Relaxed crystal structures

CuMn3Se4 (R3m), relaxed in r2SCAN:
{"group": "R3m", "cell": {"a": 3.8, "c": 38.004}, "sites": [["Mn", "3a", 0, 0, 0], ["Mn", "3a", 0, 0, 0.0826], ["Mn", "3a", 0, 0, 0.916], ["Se", "3a", 0, 0, 0.3754], ["Se", "3a", 0, 0, 0.7919], ["Se", "3a", 0, 0, 0.2144], ["Se", "3a", 0, 0, 0.6262], ["Cu", "3a", 0, 0, 0.1534]]}
